Relaxed structures: Fm-3m Ag(110) on Pnma Ca3SiO(100)

11 cells of Ag(110) on 2 of Ca3SiO(100), with [3-3-2] along [010]; the film is strained by −1.8% and −2.1% in the plane and +2.2% along its normal. The learned potential PET-MAD placed the film on the substrate, for up to three pairs of terminations. DFT then relaxed up to 6 Å on each side of the interface, with the rest of the substrate held and the rest of the film rigid, and the same atoms of each slab alone.

The interface (Ag88Ca84O28Si28), relaxed in r2SCAN+rVV10:
228
Lattice="0 9.3745 0 -13.304 0 0 0 0 48" pbc="T T F"
Ca -7.827 0.033 6.901
Ca -1.175 0.033 6.901
Ca -7.823 4.658 6.902
Ca -1.171 4.658 6.902
Ca -10.215 2.345 8.029
Ca -3.563 2.345 8.029
O -9.803 0.025 8.108
O -3.151 0.025 8.108
O -9.802 4.664 8.107
O -3.15 4.664 8.107
Ca -9.959 7.03 8.143
Ca -3.307 7.03 8.143
Si -6.742 2.344 8.343
Si -0.09 2.344 8.343
Si -6.801 7.036 8.288
Si -0.149 7.036 8.288
Ca -11.79 4.781 9.557
Ca -5.138 4.781 9.557
Ca -11.789 9.281 9.556
Ca -5.136 9.281 9.556
Ca -8.484 0.141 9.986
Ca -1.832 0.141 9.986
Ca -8.484 4.543 9.986
Ca -1.832 4.543 9.986
Si -10.021 7.032 11.427
Ca -6.821 7.031 11.436
Si -3.369 7.032 11.427
Ca -0.169 7.031 11.436
O -6.657 0.004 11.462
O -0.005 0.004 11.462
Ca -13.073 2.344 11.464
Si -10.01 2.345 11.501
Ca -6.421 2.344 11.464
Si -3.358 2.345 11.501
O -6.658 4.683 11.462
O -0.006 4.683 11.462
Ca -11.597 4.842 13.042
Ca -4.945 4.842 13.042
Ca -11.597 9.219 13.042
Ca -4.945 9.219 13.042
Ca -8.271 0.155 13.131
Ca -1.619 0.155 13.131
Ca -8.271 4.532 13.131
Ca -1.619 4.532 13.131
O -9.978 0 14.745
O -3.326 0 14.745
Ca -10.196 2.344 14.742
Ca -3.544 2.344 14.742
O -9.978 4.687 14.745
O -3.326 4.687 14.745
Si -13.301 7.031 14.728
Ca -9.76 7.031 14.748
Si -6.649 7.031 14.728
Ca -3.108 7.031 14.748
Si -6.655 2.344 14.761
Si -0.003 2.344 14.761
Ca -8.359 0.155 16.447
Ca -1.707 0.155 16.447
Ca -8.359 4.532 16.447
Ca -1.707 4.532 16.447
Ca -11.685 4.842 16.358
Ca -5.033 4.842 16.358
Ca -11.685 9.219 16.358
Ca -5.033 9.219 16.358
Si -9.981 7.031 18.044
Si -3.329 7.031 18.044
O -6.652 0 18.061
O 0 0 18.061
Ca -13.086 2.344 18.058
Si -9.975 2.344 18.077
Ca -6.434 2.344 18.058
Si -3.323 2.344 18.077
O -6.652 4.687 18.061
O 0 4.687 18.061
Ca -6.87 7.031 18.064
Ca -0.218 7.031 18.064
Ca -11.597 4.842 19.674
Ca -4.945 4.842 19.674
Ca -11.597 9.219 19.674
Ca -4.945 9.219 19.674
Ca -8.271 0.155 19.763
Ca -1.619 0.155 19.763
Ca -8.271 4.532 19.763
Ca -1.619 4.532 19.763
O -9.978 0 21.377
O -3.326 0 21.377
Ca -10.196 2.344 21.374
Si -6.655 2.344 21.393
Ca -3.544 2.344 21.374
Si -0.003 2.344 21.393
O -9.978 4.687 21.377
O -3.326 4.687 21.377
Si -13.301 7.031 21.36
Ca -9.76 7.031 21.38
Si -6.649 7.031 21.36
Ca -3.108 7.031 21.38
Ca -11.685 4.842 22.991
Ca -5.033 4.842 22.991
Ca -11.685 9.219 22.991
Ca -5.033 9.219 22.991
Ca -8.359 0.155 23.079
Ca -1.707 0.155 23.079
Ca -8.359 4.532 23.079
Ca -1.707 4.532 23.079
Si -3.319 2.348 24.644
Si -9.903 7.019 24.566
Si -3.331 7.023 24.63
Ca -0.252 7.028 24.637
O -13.295 0.008 24.658
O -6.631 0.014 24.707
Ca -13.123 2.346 24.699
Si -9.925 2.347 24.689
Ca -6.535 2.346 24.653
O -13.299 4.678 24.66
O -6.639 4.667 24.691
Ca -6.786 7.027 24.705
Ca -4.719 0.011 26.117
Ca -11.425 9.184 26.127
Ca -11.476 4.876 26.172
Ca -4.805 4.67 26.256
Ca -8.214 4.666 26.498
Ca -8.146 0.035 26.601
Ca -1.474 0.13 26.574
Ca -1.511 4.556 26.583
Si -13.078 7.04 27.604
Si -6.568 6.906 27.813
Si -13.14 2.35 27.878
Ca -10.014 2.36 27.894
O -10.072 4.73 27.908
O -10.049 9.345 27.87
O -3.417 9.37 27.905
O -3.354 4.686 27.959
Ca -2.994 7.065 28.011
Si -6.504 2.428 28.113
Ca -9.704 7.031 28.279
Ca -3.104 2.282 28.463
Ca -5.375 9.135 29.212
Ca -11.789 9.366 29.346
Ca -11.856 4.702 29.439
Ca -4.996 4.961 29.515
Ag -7.97 4.187 29.689
Ag -0.472 7.04 29.91
Ag -7.894 1.354 29.989
Ag -7.341 6.925 30.323
Ag -0.34 2.058 30.39
Ag -1.653 4.426 30.782
Ag -5.234 2.336 30.896
Ag -10.085 2.799 31.069
Ag -2.89 6.809 31.139
Ag -9.151 8.715 31.411
Ag -3.674 9.32 31.369
Ag -11.357 7.216 31.485
Ag -0.963 9.016 31.85
Ag -9.117 5.461 32.001
Ag -2.626 2.211 32.158
Ag -6.544 0.245 32.295
Ag -11.484 0.876 32.303
Ag -7.636 2.954 32.323
Ag -5.339 7.122 32.305
Ag -12.506 3.669 32.384
Ag -4.086 4.566 32.388
Ag -0.439 6.24 32.524
Ag -6.53 5.009 33.74
Ag -7.818 7.492 33.662
Ag -8.945 0.749 33.795
Ag -0.46 1.559 33.815
Ag -5.255 2.405 33.773
Ag -10.099 3.287 33.834
Ag -1.651 4.145 33.882
Ag -11.281 5.799 33.875
Ag -2.896 6.723 33.923
Ag -12.514 8.33 33.926
Ag -4.1 9.254 33.982
Ag -6.554 0.279 35.264
Ag -11.332 1.146 35.275
Ag -2.861 2.015 35.275
Ag -7.681 2.859 35.261
Ag -12.541 3.686 35.31
Ag -4.117 4.546 35.291
Ag -8.885 5.409 35.267
Ag -0.451 6.251 35.348
Ag -5.359 7.093 35.268
Ag -10.089 7.967 35.276
Ag -1.65 8.829 35.283
Ag -8.921 0.717 36.754
Ag -0.455 1.569 36.754
Ag -5.292 2.422 36.754
Ag -10.13 3.274 36.754
Ag -1.664 4.126 36.754
Ag -6.502 4.978 36.754
Ag -11.34 5.831 36.754
Ag -2.873 6.683 36.754
Ag -7.711 7.535 36.754
Ag -12.549 8.387 36.754
Ag -4.083 9.24 36.754
Ag -6.504 0.29 38.214
Ag -11.342 1.143 38.214
Ag -2.876 1.995 38.214
Ag -7.714 2.847 38.214
Ag -12.552 3.699 38.214
Ag -4.085 4.551 38.214
Ag -8.923 5.404 38.214
Ag -0.457 6.256 38.214
Ag -5.295 7.108 38.214
Ag -10.133 7.96 38.214
Ag -1.667 8.812 38.214
Ag -8.924 0.714 39.728
Ag -0.458 1.566 39.728
Ag -5.296 2.418 39.728
Ag -10.134 3.271 39.728
Ag -1.668 4.123 39.728
Ag -6.505 4.975 39.728
Ag -11.343 5.827 39.728
Ag -2.877 6.68 39.728
Ag -7.715 7.532 39.728
Ag -12.553 8.384 39.728
Ag -4.087 9.236 39.728
Ag -6.508 0.288 41.105
Ag -11.346 1.141 41.105
Ag -2.88 1.993 41.105
Ag -7.718 2.845 41.105
Ag -12.556 3.697 41.105
Ag -4.09 4.549 41.105
Ag -8.927 5.402 41.105
Ag -0.461 6.254 41.105
Ag -5.299 7.106 41.105
Ag -10.137 7.958 41.105
Ag -1.671 8.81 41.105

The strained slab of Fm-3m Ag(110) alone (Ag88), relaxed in r2SCAN+rVV10:
88
Lattice="0 9.3745 0 -13.304 0 0 0 0 24" pbc="T T F"
Ag -8.917 0.709 6.908
Ag -0.449 1.562 6.91
Ag -5.287 2.415 6.906
Ag -10.125 3.267 6.91
Ag -1.662 4.117 6.909
Ag -6.498 4.971 6.909
Ag -11.333 5.824 6.909
Ag -2.871 6.673 6.907
Ag -7.707 7.527 6.91
Ag -12.543 8.381 6.91
Ag -4.08 9.23 6.907
Ag -6.494 0.283 8.287
Ag -11.333 1.135 8.29
Ag -2.868 1.985 8.287
Ag -7.703 2.839 8.286
Ag -12.543 3.692 8.287
Ag -4.077 4.543 8.288
Ag -8.913 5.396 8.29
Ag -0.449 6.247 8.283
Ag -5.285 7.099 8.289
Ag -10.123 7.953 8.289
Ag -1.658 8.803 8.285
Ag -8.91 0.709 9.805
Ag -0.447 1.559 9.805
Ag -5.283 2.413 9.805
Ag -10.12 3.265 9.807
Ag -1.655 4.116 9.804
Ag -6.492 4.969 9.806
Ag -11.332 5.821 9.806
Ag -2.864 6.673 9.805
Ag -7.701 7.527 9.806
Ag -12.542 8.376 9.805
Ag -4.074 9.23 9.806
Ag -6.492 0.282 11.264
Ag -11.331 1.133 11.262
Ag -2.864 1.986 11.263
Ag -7.701 2.839 11.264
Ag -12.54 3.69 11.264
Ag -4.072 4.543 11.263
Ag -8.911 5.396 11.264
Ag -0.445 6.247 11.263
Ag -5.282 7.1 11.264
Ag -10.121 7.952 11.263
Ag -1.654 8.804 11.264
Ag -8.91 0.707 12.742
Ag -0.444 1.56 12.742
Ag -5.282 2.412 12.742
Ag -10.12 3.264 12.742
Ag -1.653 4.116 12.742
Ag -6.491 4.968 12.742
Ag -11.329 5.821 12.742
Ag -2.863 6.673 12.742
Ag -7.701 7.525 12.742
Ag -12.539 8.377 12.742
Ag -4.072 9.23 12.742
Ag -6.494 0.28 14.203
Ag -11.332 1.133 14.203
Ag -2.865 1.985 14.203
Ag -7.703 2.837 14.203
Ag -12.541 3.689 14.203
Ag -4.075 4.542 14.203
Ag -8.913 5.394 14.203
Ag -0.447 6.246 14.203
Ag -5.284 7.098 14.203
Ag -10.122 7.95 14.203
Ag -1.656 8.803 14.203
Ag -8.914 0.704 15.717
Ag -0.448 1.556 15.717
Ag -5.285 2.409 15.717
Ag -10.123 3.261 15.717
Ag -1.657 4.113 15.717
Ag -6.495 4.965 15.717
Ag -11.333 5.817 15.717
Ag -2.867 6.67 15.717
Ag -7.704 7.522 15.717
Ag -12.542 8.374 15.717
Ag -4.076 9.226 15.717
Ag -6.498 0.278 17.094
Ag -11.336 1.131 17.094
Ag -2.87 1.983 17.094
Ag -7.707 2.835 17.094
Ag -12.545 3.687 17.094
Ag -4.079 4.54 17.094
Ag -8.917 5.392 17.094
Ag -0.451 6.244 17.094
Ag -5.288 7.096 17.094
Ag -10.126 7.948 17.094
Ag -1.66 8.801 17.094

The interface (Ag88Ca84O28Si28), relaxed in r2SCAN+rVV10:
228
Lattice="0 9.3745 0 -13.304 0 0 0 0 48" pbc="T T F"
Ca -12.321 4.698 6.937
Ca -5.669 4.698 6.937
Ca -7.676 0.009 6.952
Ca -1.024 0.009 6.952
Ca -10.101 2.325 8.105
Ca -3.449 2.325 8.105
O -10.309 4.676 8.101
O -3.657 4.676 8.101
Ca -9.855 6.996 8.109
Ca -3.203 6.996 8.109
O -9.682 9.363 8.119
O -3.03 9.363 8.119
Si -13.284 2.321 8.364
Si -6.632 2.321 8.364
Si -6.699 7.003 8.361
Si -0.047 7.003 8.361
Ca -11.701 9.251 9.622
Ca -5.049 9.251 9.622
Ca -8.284 4.564 9.681
Ca -1.632 4.564 9.681
Ca -8.416 0.121 10.012
Ca -1.764 0.121 10.012
Ca -11.577 4.808 9.974
Ca -4.925 4.808 9.974
Ca -13.101 2.337 11.497
Ca -6.449 2.337 11.497
Si -9.968 2.372 11.505
Si -3.316 2.372 11.505
O -6.663 4.684 11.514
O -0.011 4.684 11.514
Ca -6.858 7.028 11.499
Ca -0.206 7.028 11.499
Si -9.986 7.051 11.479
Si -3.334 7.051 11.479
O -13.288 9.372 11.511
O -6.636 9.372 11.511
Ca -11.597 4.842 13.088
Ca -4.945 4.842 13.088
Ca -11.597 9.219 13.088
Ca -4.945 9.219 13.088
Ca -8.271 0.155 13.176
Ca -1.619 0.155 13.176
Ca -8.271 4.532 13.176
Ca -1.619 4.532 13.176
O -9.978 0 14.79
O -3.326 0 14.79
Ca -10.196 2.344 14.787
Si -6.655 2.344 14.806
Ca -3.544 2.344 14.787
Si -0.003 2.344 14.806
O -9.978 4.687 14.79
O -3.326 4.687 14.79
Si -13.301 7.031 14.774
Ca -9.76 7.031 14.793
Si -6.649 7.031 14.774
Ca -3.108 7.031 14.793
Ca -11.685 4.842 16.404
Ca -5.033 4.842 16.404
Ca -11.685 9.219 16.404
Ca -5.033 9.219 16.404
Ca -8.359 0.155 16.492
Ca -1.707 0.155 16.492
Ca -8.359 4.532 16.492
Ca -1.707 4.532 16.492
O -6.652 0 18.106
O 0 0 18.106
Ca -13.086 2.344 18.103
Si -9.975 2.344 18.122
Ca -6.434 2.344 18.103
Si -3.323 2.344 18.122
O -6.652 4.687 18.106
O 0 4.687 18.106
Si -9.981 7.031 18.09
Ca -6.87 7.031 18.109
Si -3.329 7.031 18.09
Ca -0.218 7.031 18.109
Ca -11.597 4.842 19.72
Ca -4.945 4.842 19.72
Ca -11.597 9.219 19.72
Ca -4.945 9.219 19.72
Ca -8.271 0.155 19.808
Ca -1.619 0.155 19.808
Ca -8.271 4.532 19.808
Ca -1.619 4.532 19.808
O -9.978 0 21.422
O -3.326 0 21.422
Ca -10.196 2.344 21.419
Si -6.655 2.344 21.439
Ca -3.544 2.344 21.419
Si -0.003 2.344 21.439
O -9.978 4.687 21.422
O -3.326 4.687 21.422
Si -13.301 7.031 21.406
Ca -9.76 7.031 21.425
Si -6.649 7.031 21.406
Ca -3.108 7.031 21.425
Ca -11.685 4.842 23.036
Ca -5.033 4.842 23.036
Ca -11.685 9.219 23.036
Ca -5.033 9.219 23.036
Ca -8.359 0.155 23.125
Ca -1.707 0.155 23.125
Ca -8.359 4.532 23.125
Ca -1.707 4.532 23.125
O -6.674 0.008 24.723
O -0.014 0.007 24.703
Ca -13.111 2.34 24.688
Si -9.963 2.343 24.732
Si -3.36 2.347 24.722
Ca -6.505 2.354 24.728
O -13.293 4.677 24.699
O -6.632 4.692 24.724
Si -9.964 7.023 24.691
Ca -6.805 7.043 24.712
Si -3.336 7.014 24.694
Ca -0.163 7.034 24.704
Ca -8.383 4.673 26.234
Ca -4.855 9.319 26.157
Ca -1.697 4.564 26.3
Ca -11.57 9.289 26.286
Ca -11.662 4.735 26.525
Ca -1.593 0.121 26.576
Ca -5.017 4.776 26.598
Ca -8.23 0.042 26.652
Si -13.234 6.974 27.728
Si -0.01 2.343 27.806
O -3.529 0.011 27.888
O -9.772 4.707 27.92
Si -6.703 7.011 27.927
O -10.119 0.008 27.965
Ca -10 2.409 27.992
O -3.123 4.706 27.978
Ca -3.16 7.089 27.957
Si -6.664 2.344 28.088
Ca -3.465 2.369 28.137
Ca -9.95 7 28.092
Ca -5.377 9.257 29.324
Ca -7.946 4.708 29.423
Ca -1.491 4.792 29.647
Ca -11.48 0.05 29.731
Ag -1.226 1.227 29.795
Ag -5.266 6.094 29.932
Ag -0.566 7.794 29.886
Ag -12.327 2.97 29.982
Ag -8.17 1.492 30.334
Ag -7.781 7.787 30.411
Ag -5.433 3.017 30.518
Ag -11.312 6.329 30.887
Ag -10.017 3.666 31.146
Ag -2.948 7.454 31.063
Ag -3.684 0.927 31.305
Ag -2.035 2.876 31.938
Ag -3.905 5.011 32.115
Ag -9.863 8.494 32.147
Ag -6.346 0.761 32.3
Ag -11.248 1.59 32.337
Ag -8.765 5.916 32.264
Ag -5.307 7.601 32.297
Ag -1.266 9.364 32.279
Ag -7.521 3.376 32.364
Ag -12.537 4.189 32.397
Ag -0.372 6.725 32.396
Ag -4.988 2.889 33.579
Ag -8.77 1.202 33.716
Ag -6.313 5.447 33.733
Ag -11.154 6.321 33.773
Ag -2.76 7.156 33.841
Ag -7.579 8.016 33.767
Ag -12.284 8.851 33.76
Ag -3.914 0.295 33.901
Ag -0.253 2.046 33.874
Ag -9.946 3.775 33.896
Ag -1.551 4.654 33.885
Ag -6.338 0.788 35.23
Ag -2.705 2.464 35.229
Ag -7.485 3.321 35.238
Ag -3.954 5.003 35.236
Ag -9.941 8.436 35.245
Ag -1.459 9.284 35.232
Ag -11.14 1.613 35.269
Ag -12.372 4.191 35.281
Ag -8.717 5.891 35.255
Ag -0.261 6.756 35.269
Ag -5.159 7.563 35.264
Ag -3.901 0.341 36.715
Ag -8.739 1.193 36.715
Ag -0.273 2.046 36.715
Ag -5.11 2.898 36.715
Ag -9.948 3.75 36.715
Ag -1.482 4.602 36.715
Ag -6.32 5.455 36.715
Ag -11.158 6.307 36.715
Ag -2.691 7.159 36.715
Ag -7.529 8.011 36.715
Ag -12.367 8.863 36.715
Ag -6.322 0.766 38.176
Ag -11.16 1.619 38.176
Ag -2.694 2.471 38.176
Ag -7.532 3.323 38.176
Ag -12.37 4.175 38.176
Ag -3.904 5.028 38.176
Ag -8.741 5.88 38.176
Ag -0.275 6.732 38.176
Ag -5.113 7.584 38.176
Ag -9.951 8.436 38.176
Ag -1.485 9.289 38.176
Ag -3.905 0.338 39.69
Ag -8.742 1.19 39.69
Ag -0.276 2.042 39.69
Ag -5.114 2.895 39.69
Ag -9.952 3.747 39.69
Ag -1.486 4.599 39.69
Ag -6.324 5.451 39.69
Ag -11.161 6.303 39.69
Ag -2.695 7.156 39.69
Ag -7.533 8.008 39.69
Ag -12.371 8.86 39.69
Ag -6.327 0.764 41.067
Ag -11.164 1.617 41.067
Ag -2.698 2.469 41.067
Ag -7.536 3.321 41.067
Ag -12.374 4.173 41.067
Ag -3.908 5.026 41.067
Ag -8.745 5.878 41.067
Ag -0.279 6.73 41.067
Ag -5.117 7.582 41.067
Ag -9.955 8.434 41.067
Ag -1.489 9.287 41.067

The interface (Ag88Ca84O28Si28), relaxed in r2SCAN+rVV10:
228
Lattice="0 9.3745 0 -13.304 0 0 0 0 48" pbc="T T F"
Ca -12.171 4.714 6.892
Ca -5.519 4.714 6.892
Ca -12.172 9.354 6.891
Ca -5.52 9.354 6.891
Ca -9.743 7.03 7.995
Ca -3.091 7.03 7.995
Ca -9.982 2.344 8.105
Ca -3.33 2.344 8.105
O -10.18 4.708 8.082
O -3.528 4.708 8.082
O -10.18 9.35 8.081
O -3.528 9.35 8.081
Si -13.175 2.345 8.298
Si -6.524 2.345 8.298
Si -13.229 7.033 8.335
Si -6.577 7.033 8.335
Ca -8.203 0.086 9.601
Ca -1.551 0.086 9.601
Ca -8.202 4.599 9.601
Ca -1.55 4.599 9.601
Ca -11.499 4.823 9.943
Ca -4.847 4.823 9.943
Ca -11.5 9.234 9.942
Ca -4.848 9.234 9.942
Ca -13.143 2.344 11.432
Si -9.923 2.345 11.439
Ca -6.491 2.344 11.432
Si -3.271 2.345 11.439
O -13.29 4.689 11.462
O -6.638 4.689 11.462
Si -9.94 7.034 11.47
Ca -6.883 7.03 11.467
Si -3.288 7.034 11.47
Ca -0.231 7.03 11.467
O -13.29 9.372 11.462
O -6.638 9.372 11.462
Ca -11.597 4.842 13.042
Ca -4.945 4.842 13.042
Ca -11.597 9.219 13.042
Ca -4.945 9.219 13.042
Ca -8.271 0.155 13.131
Ca -1.619 0.155 13.131
Ca -8.271 4.532 13.131
Ca -1.619 4.532 13.131
O -9.978 0 14.745
O -3.326 0 14.745
Ca -10.196 2.344 14.742
Ca -3.544 2.344 14.742
O -9.978 4.687 14.745
O -3.326 4.687 14.745
Si -13.301 7.031 14.728
Ca -9.76 7.031 14.748
Si -6.649 7.031 14.728
Ca -3.108 7.031 14.748
Si -6.655 2.344 14.761
Si -0.003 2.344 14.761
Ca -8.359 0.155 16.447
Ca -1.707 0.155 16.447
Ca -8.359 4.532 16.447
Ca -1.707 4.532 16.447
Ca -11.685 4.842 16.358
Ca -5.033 4.842 16.358
Ca -11.685 9.219 16.358
Ca -5.033 9.219 16.358
Si -9.981 7.031 18.044
Si -3.329 7.031 18.044
O -6.652 0 18.061
O 0 0 18.061
Ca -13.086 2.344 18.058
Si -9.975 2.344 18.077
Ca -6.434 2.344 18.058
Si -3.323 2.344 18.077
O -6.652 4.687 18.061
O 0 4.687 18.061
Ca -6.87 7.031 18.064
Ca -0.218 7.031 18.064
Ca -11.597 4.842 19.674
Ca -4.945 4.842 19.674
Ca -11.597 9.219 19.674
Ca -4.945 9.219 19.674
Ca -8.271 0.155 19.763
Ca -1.619 0.155 19.763
Ca -8.271 4.532 19.763
Ca -1.619 4.532 19.763
O -9.978 0 21.377
O -3.326 0 21.377
Ca -10.196 2.344 21.374
Si -6.655 2.344 21.393
Ca -3.544 2.344 21.374
Si -0.003 2.344 21.393
O -9.978 4.687 21.377
O -3.326 4.687 21.377
Si -13.301 7.031 21.36
Ca -9.76 7.031 21.38
Si -6.649 7.031 21.36
Ca -3.108 7.031 21.38
Ca -11.685 4.842 22.991
Ca -5.033 4.842 22.991
Ca -11.685 9.219 22.991
Ca -5.033 9.219 22.991
Ca -8.359 0.155 23.079
Ca -1.707 0.155 23.079
Ca -8.359 4.532 23.079
Ca -1.707 4.532 23.079
Ca -13.046 2.347 24.637
Si -3.42 2.355 24.594
Si -10.002 7.027 24.631
Si -9.982 2.346 24.665
Ca -6.53 2.347 24.706
O -6.679 4.709 24.69
O -0.018 4.697 24.659
Ca -6.754 7.028 24.657
Si -3.393 7.029 24.675
Ca -0.177 7.028 24.703
O -6.687 9.359 24.707
O -0.022 9.365 24.657
Ca -1.853 0.192 26.167
Ca -1.797 4.5 26.217
Ca -8.563 9.335 26.163
Ca -8.467 4.724 26.309
Ca -5.055 4.697 26.452
Ca -11.756 4.823 26.545
Ca -11.799 9.242 26.538
Ca -5.129 9.352 26.562
Si -0.208 2.333 27.613
Si -6.723 2.478 27.834
O -9.886 0.001 27.924
O -3.252 0.029 27.881
O -3.23 4.645 27.921
Ca -3.304 7.018 27.903
Si -0.16 7.022 27.876
Ca -10.315 2.308 28.026
O -9.949 4.693 27.978
Si -6.796 6.95 28.081
Ca -3.607 2.341 28.297
Ca -10.224 7.095 28.498
Ca -7.918 0.239 29.231
Ca -1.509 0.004 29.358
Ca -8.311 4.416 29.543
Ca -1.449 4.674 29.459
Ag -5.331 5.155 29.659
Ag -12.847 2.33 29.927
Ag -5.447 7.976 29.992
Ag -5.965 2.439 30.354
Ag -12.979 7.306 30.4
Ag -11.663 4.946 30.81
Ag -8.1 7.039 30.928
Ag -3.24 6.573 31.077
Ag -10.429 2.564 31.154
Ag -9.653 0.051 31.367
Ag -4.163 0.611 31.4
Ag -1.97 2.139 31.5
Ag -12.358 0.35 31.867
Ag -4.187 3.917 32.002
Ag -10.694 7.163 32.182
Ag -7.982 2.239 32.317
Ag -5.69 6.396 32.325
Ag -1.829 8.486 32.311
Ag -6.771 9.116 32.306
Ag -9.233 4.801 32.408
Ag -0.817 5.698 32.397
Ag -12.887 3.124 32.538
Ag -5.487 1.874 33.649
Ag -6.788 4.349 33.755
Ag -3.223 6.074 33.843
Ag -8.057 6.955 33.796
Ag -12.861 7.804 33.832
Ag -4.373 8.611 33.804
Ag -0.807 1.032 33.941
Ag -10.425 2.637 33.935
Ag -2.041 3.563 33.887
Ag -11.67 5.217 33.894
Ag -9.221 0.104 33.985
Ag -11.668 0.532 35.295
Ag -3.232 1.393 35.287
Ag -7.959 2.265 35.276
Ag -4.435 3.95 35.278
Ag -9.203 4.813 35.305
Ag -0.78 5.675 35.322
Ag -5.635 6.503 35.272
Ag -10.457 7.346 35.287
Ag -1.989 8.214 35.286
Ag -6.763 9.086 35.273
Ag -12.868 3.11 35.36
Ag -9.236 0.121 36.765
Ag -0.77 0.973 36.765
Ag -5.608 1.825 36.765
Ag -10.445 2.678 36.765
Ag -1.979 3.53 36.765
Ag -6.817 4.382 36.765
Ag -11.655 5.234 36.765
Ag -3.189 6.087 36.765
Ag -8.027 6.939 36.765
Ag -12.864 7.791 36.765
Ag -4.398 8.643 36.765
Ag -11.657 0.546 38.225
Ag -3.191 1.398 38.225
Ag -8.029 2.251 38.225
Ag -12.867 3.103 38.225
Ag -4.401 3.955 38.225
Ag -9.239 4.807 38.225
Ag -0.772 5.659 38.225
Ag -5.61 6.512 38.225
Ag -10.448 7.364 38.225
Ag -1.982 8.216 38.225
Ag -6.82 9.068 38.225
Ag -9.24 0.118 39.74
Ag -0.773 0.97 39.74
Ag -5.611 1.822 39.74
Ag -10.449 2.674 39.74
Ag -1.983 3.527 39.74
Ag -6.821 4.379 39.74
Ag -11.659 5.231 39.74
Ag -3.192 6.083 39.74
Ag -8.03 6.935 39.74
Ag -12.868 7.788 39.74
Ag -4.402 8.64 39.74
Ag -11.662 0.544 41.117
Ag -3.195 1.396 41.117
Ag -8.033 2.248 41.117
Ag -12.871 3.101 41.117
Ag -4.405 3.953 41.117
Ag -9.243 4.805 41.117
Ag -0.776 5.657 41.117
Ag -5.614 6.51 41.117
Ag -10.452 7.362 41.117
Ag -1.986 8.214 41.117
Ag -6.824 9.066 41.117
